Relaxed structures: P-43m Cu3NbSe4(110) on Fm-3m RbCl(100)

3 cells of Cu3NbSe4(110) on 6 of RbCl(100), with [1-11] along [011]; the film is strained by +0.9% and −4.8% in the plane and +1.7% along its normal. The learned potential PET-MAD placed the film on the substrate, for up to three pairs of terminations. DFT then relaxed up to 6 Å on each side of the interface, with the rest of the substrate held and the rest of the film rigid, and the same atoms of each slab alone.

The interface (36 Cl, 54 Cu, 18 Nb, 36 Rb and 72 Se atoms), relaxed in r2SCAN+rVV10:
216
Lattice="9.268 0 0 0 13.902 0 0 0 57.6" pbc="T T F"
Cl 4.629 0.005 7.171
Cl 9.263 0.005 7.171
Rb 2.314 2.321 7.174
Rb 6.948 2.321 7.174
Cl 4.629 4.639 7.171
Cl 9.263 4.639 7.171
Rb 2.314 6.955 7.174
Rb 6.948 6.955 7.174
Cl 4.629 9.273 7.171
Cl 9.263 9.273 7.171
Rb 2.314 11.589 7.174
Rb 6.948 11.589 7.174
Rb 0.008 0.008 10.431
Rb 4.642 0.008 10.431
Cl 2.32 2.325 10.421
Cl 6.954 2.325 10.421
Rb 0.008 4.642 10.431
Rb 4.642 4.642 10.431
Cl 2.32 6.958 10.421
Cl 6.954 6.958 10.421
Rb 0.008 9.276 10.431
Rb 4.642 9.276 10.431
Cl 2.32 11.592 10.421
Cl 6.954 11.592 10.421
Cl 0 0 13.716
Cl 4.634 0 13.716
Rb 2.317 2.317 13.716
Rb 6.951 2.317 13.716
Cl 0 4.634 13.716
Cl 4.634 4.634 13.716
Rb 2.317 6.951 13.716
Rb 6.951 6.951 13.716
Cl 0 9.268 13.716
Cl 4.634 9.268 13.716
Rb 2.317 11.585 13.716
Rb 6.951 11.585 13.716
Rb 0 0 16.993
Rb 4.634 0 16.993
Cl 2.317 2.317 16.993
Cl 6.951 2.317 16.993
Rb 0 4.634 16.993
Rb 4.634 4.634 16.993
Cl 2.317 6.951 16.993
Cl 6.951 6.951 16.993
Rb 0 9.268 16.993
Rb 4.634 9.268 16.993
Cl 2.317 11.585 16.993
Cl 6.951 11.585 16.993
Cl 4.704 9.25 20.108
Rb 6.881 2.28 20.231
Rb 2.284 6.943 20.23
Rb 6.967 6.909 20.209
Cl 9.208 9.204 20.23
Cl 0.02 0.02 20.282
Cl 9.258 4.578 20.267
Rb 2.266 11.508 20.285
Rb 7.021 11.563 20.308
Rb 2.385 2.299 20.376
Cl 4.637 4.664 20.385
Cl 4.63 13.799 20.419
Rb 4.624 9.158 23.186
Cl 6.811 2.368 23.344
Cl 2.325 6.886 23.366
Rb 8.918 4.755 23.48
Cl 2.33 11.52 23.466
Rb 0.021 13.831 23.535
Cl 7.315 11.154 23.849
Rb 4.714 13.673 23.934
Cl 2.38 2.062 24.019
Rb 4.493 4.572 24.201
Cl 6.685 7.008 24.696
Rb 0.549 9.111 24.908
Cu 7.41 11.814 25.967
Cu 1.786 2.596 26.104
Se 7.227 0.298 26.21
Se 1.331 4.917 26.251
Cu 5.279 7.527 26.349
Se 4.201 9.646 26.295
Se 1.264 1.371 28.063
Se 4.475 6.096 28.093
Se 7.414 10.671 28.075
Cu 8.11 1.408 28.203
Nb 0.424 3.703 28.16
Se 7.279 3.678 28.204
Nb 3.475 8.355 28.205
Nb 6.544 12.992 28.201
Cu 2.044 5.989 28.291
Se 1.061 8.21 28.308
Cu 5.003 10.698 28.315
Se 4.135 12.942 28.313
Cu 5.033 0.188 30.234
Se 7.439 0.195 30.198
Cu 1.91 2.449 30.185
Se 4.317 2.508 30.225
Se 1.251 4.772 30.213
Cu 8.105 4.791 30.191
Cu 5.018 7.144 30.225
Se 7.42 7.136 30.23
Cu 1.903 9.432 30.214
Se 4.302 9.448 30.245
Se 1.223 11.77 30.221
Cu 8.091 11.761 30.197
Se 1.055 1.351 32.228
Nb 3.502 1.358 32.228
Cu 4.99 3.699 32.23
Se 7.39 3.682 32.226
Se 4.144 5.985 32.228
Nb 6.591 5.992 32.228
Se 1.212 8.316 32.226
Cu 8.079 8.333 32.23
Nb 0.413 10.626 32.228
Se 7.234 10.619 32.228
Cu 1.9 12.967 32.23
Se 4.301 12.95 32.226
Cu 1.9 2.491 34.222
Se 4.302 2.505 34.239
Cu 4.989 7.125 34.222
Se 7.392 7.139 34.239
Se 1.213 11.773 34.239
Cu 8.079 11.759 34.222
Cu 4.989 0.171 34.276
Se 7.393 0.189 34.261
Se 1.215 4.823 34.261
Cu 8.078 4.805 34.276
Cu 1.9 9.439 34.276
Se 4.304 9.457 34.261
Se 1.212 1.365 36.269
Cu 8.079 1.382 36.274
Nb 0.413 3.675 36.271
Se 7.234 3.668 36.271
Cu 1.9 6.016 36.274
Se 4.301 5.999 36.269
Se 1.055 8.302 36.271
Nb 3.502 8.309 36.271
Cu 4.99 10.65 36.274
Se 7.39 10.633 36.269
Se 4.144 12.936 36.271
Nb 6.591 12.943 36.271
Cu 4.989 0.174 38.265
Se 7.392 0.189 38.282
Cu 1.9 2.488 38.319
Se 4.304 2.506 38.304
Se 1.213 4.822 38.282
Cu 8.079 4.808 38.265
Cu 4.989 7.122 38.319
Se 7.393 7.14 38.304
Cu 1.9 9.442 38.265
Se 4.302 9.456 38.282
Se 1.215 11.774 38.304
Cu 8.078 11.756 38.319
Se 1.055 1.351 40.315
Nb 3.502 1.358 40.314
Cu 4.99 3.699 40.317
Se 7.39 3.682 40.312
Se 4.144 5.985 40.315
Nb 6.591 5.992 40.314
Se 1.212 8.316 40.312
Cu 8.079 8.333 40.317
Nb 0.413 10.626 40.314
Se 7.234 10.619 40.315
Cu 1.9 12.967 40.317
Se 4.301 12.95 40.312
Se 7.393 0.189 42.347
Cu 1.9 2.491 42.308
Se 4.302 2.505 42.325
Se 1.215 4.823 42.347
Cu 4.989 7.125 42.308
Se 7.392 7.139 42.325
Se 4.304 9.457 42.347
Se 1.213 11.773 42.325
Cu 8.079 11.759 42.308
Cu 4.989 0.171 42.363
Cu 8.078 4.805 42.363
Cu 1.9 9.439 42.363
Se 1.212 1.365 44.355
Cu 8.079 1.382 44.36
Nb 0.413 3.675 44.357
Se 7.234 3.668 44.358
Cu 1.9 6.016 44.36
Se 4.301 5.999 44.355
Se 1.055 8.302 44.358
Nb 3.502 8.309 44.357
Cu 4.99 10.65 44.36
Se 7.39 10.633 44.355
Se 4.144 12.936 44.358
Nb 6.591 12.943 44.357
Cu 4.99 0.214 46.329
Cu 8.079 4.848 46.329
Cu 1.901 9.482 46.329
Se 7.399 0.187 46.36
Cu 1.862 2.451 46.423
Se 4.268 2.51 46.428
Se 1.22 4.821 46.36
Cu 4.952 7.085 46.423
Se 7.357 7.144 46.428
Se 4.31 9.455 46.36
Cu 8.041 11.719 46.423
Se 1.178 11.778 46.428
Se 7.469 3.662 48.341
Se 1.291 8.296 48.341
Se 4.38 12.93 48.341
Se 1.062 1.295 48.393
Nb 3.468 1.365 48.444
Cu 5.039 3.667 48.412
Se 4.151 5.929 48.393
Nb 6.557 5.999 48.444
Cu 8.128 8.301 48.412
Nb 0.379 10.633 48.444
Se 7.241 10.563 48.393
Cu 1.95 12.935 48.412
Cu 5.356 0.41 49.943
Cu 8.445 5.044 49.943
Cu 2.267 9.678 49.943
Se 4.444 2.472 50.434
Se 7.534 7.106 50.434
Se 1.355 11.74 50.434

The strained slab of P-43m Cu3NbSe4(110) alone (54 Cu, 18 Nb and 72 Se atoms), relaxed in r2SCAN+rVV10:
144
Lattice="9.268 0 0 0 13.902 0 0 0 38.4" pbc="T T F"
Se 7.524 0.137 7.061
Se 1.342 4.774 7.06
Se 4.434 9.407 7.061
Cu 2.19 2.671 7.491
Cu 5.282 7.305 7.495
Cu 8.372 11.937 7.496
Cu 8.145 1.333 9.079
Se 7.254 3.598 9.101
Nb 0.392 3.675 9.062
Cu 1.965 5.968 9.078
Se 1.075 8.233 9.1
Nb 3.482 8.309 9.063
Cu 5.055 10.602 9.08
Se 4.165 12.867 9.101
Nb 6.572 12.942 9.063
Se 1.299 1.33 9.162
Se 4.388 5.963 9.163
Se 7.477 10.597 9.165
Cu 4.969 0.131 11.068
Se 7.375 0.196 11.08
Se 4.31 2.496 11.135
Se 1.196 4.83 11.079
Cu 8.057 4.764 11.068
Se 7.4 7.13 11.135
Cu 1.879 9.398 11.068
Se 4.285 9.464 11.08
Se 1.221 11.764 11.135
Cu 1.9 2.534 11.162
Cu 4.989 7.168 11.162
Cu 8.078 11.802 11.163
Se 1.058 1.339 13.136
Nb 3.505 1.346 13.136
Cu 4.992 3.687 13.139
Se 7.393 3.67 13.134
Se 4.147 5.973 13.136
Nb 6.594 5.98 13.136
Se 1.214 8.304 13.134
Cu 8.082 8.321 13.139
Nb 0.415 10.614 13.136
Se 7.236 10.607 13.136
Se 4.303 12.938 13.134
Cu 1.903 12.955 13.139
Cu 1.903 2.479 15.13
Se 4.305 2.494 15.147
Cu 4.992 7.113 15.13
Se 7.394 7.128 15.147
Cu 8.081 11.747 15.13
Se 1.216 11.761 15.147
Cu 4.992 0.159 15.184
Se 7.396 0.177 15.169
Se 1.217 4.811 15.169
Cu 8.081 4.793 15.184
Cu 1.902 9.427 15.184
Se 4.307 9.445 15.169
Se 1.214 1.353 17.177
Cu 8.082 1.37 17.182
Nb 0.415 3.663 17.179
Se 7.236 3.656 17.18
Cu 1.903 6.004 17.182
Se 4.303 5.987 17.177
Se 1.058 8.29 17.18
Nb 3.505 8.297 17.179
Cu 4.992 10.638 17.182
Se 7.393 10.621 17.177
Se 4.147 12.924 17.18
Nb 6.594 12.931 17.179
Cu 4.992 0.162 19.173
Se 7.394 0.177 19.191
Cu 1.902 2.476 19.228
Se 4.307 2.494 19.212
Se 1.216 4.811 19.191
Cu 8.081 4.796 19.173
Cu 4.992 7.11 19.228
Se 7.396 7.128 19.212
Cu 1.903 9.43 19.173
Se 4.305 9.444 19.191
Cu 8.081 11.744 19.228
Se 1.217 11.762 19.212
Se 1.058 1.339 21.223
Nb 3.505 1.346 21.222
Cu 4.992 3.687 21.225
Se 7.393 3.67 21.221
Se 4.147 5.973 21.223
Nb 6.594 5.98 21.222
Se 1.214 8.304 21.221
Cu 8.082 8.321 21.225
Nb 0.415 10.614 21.222
Se 7.236 10.607 21.223
Se 4.303 12.938 21.221
Cu 1.903 12.955 21.225
Cu 1.903 2.479 23.216
Se 4.305 2.494 23.234
Cu 4.992 7.113 23.216
Se 7.394 7.128 23.234
Cu 8.081 11.747 23.216
Se 1.216 11.761 23.234
Cu 4.992 0.159 23.271
Se 7.396 0.177 23.256
Se 1.217 4.811 23.256
Cu 8.081 4.793 23.271
Cu 1.902 9.427 23.271
Se 4.307 9.445 23.256
Se 1.214 1.353 25.264
Cu 8.082 1.37 25.268
Nb 0.415 3.663 25.265
Se 7.236 3.656 25.266
Cu 1.903 6.004 25.268
Se 4.303 5.987 25.264
Se 1.058 8.29 25.266
Nb 3.505 8.297 25.265
Cu 4.992 10.638 25.268
Se 7.393 10.621 25.264
Se 4.147 12.924 25.266
Nb 6.594 12.931 25.265
Cu 4.992 0.202 27.237
Cu 8.082 4.836 27.237
Cu 1.903 9.47 27.237
Se 7.402 0.175 27.268
Cu 1.865 2.439 27.332
Se 4.27 2.498 27.337
Se 1.223 4.809 27.268
Cu 4.954 7.073 27.332
Se 7.359 7.132 27.337
Se 4.312 9.443 27.268
Cu 8.043 11.707 27.332
Se 1.181 11.766 27.337
Se 7.472 3.65 29.249
Se 1.293 8.284 29.249
Se 4.383 12.918 29.249
Se 1.065 1.283 29.301
Cu 5.042 3.655 29.32
Se 4.154 5.917 29.301
Cu 8.131 8.289 29.32
Se 7.243 10.551 29.301
Cu 1.952 12.923 29.32
Nb 3.471 1.353 29.352
Nb 6.56 5.987 29.352
Nb 0.381 10.621 29.352
Cu 5.359 0.398 30.851
Cu 8.448 5.032 30.851
Cu 2.269 9.666 30.851
Se 4.447 2.461 31.342
Se 7.536 7.095 31.342
Se 1.358 11.729 31.342
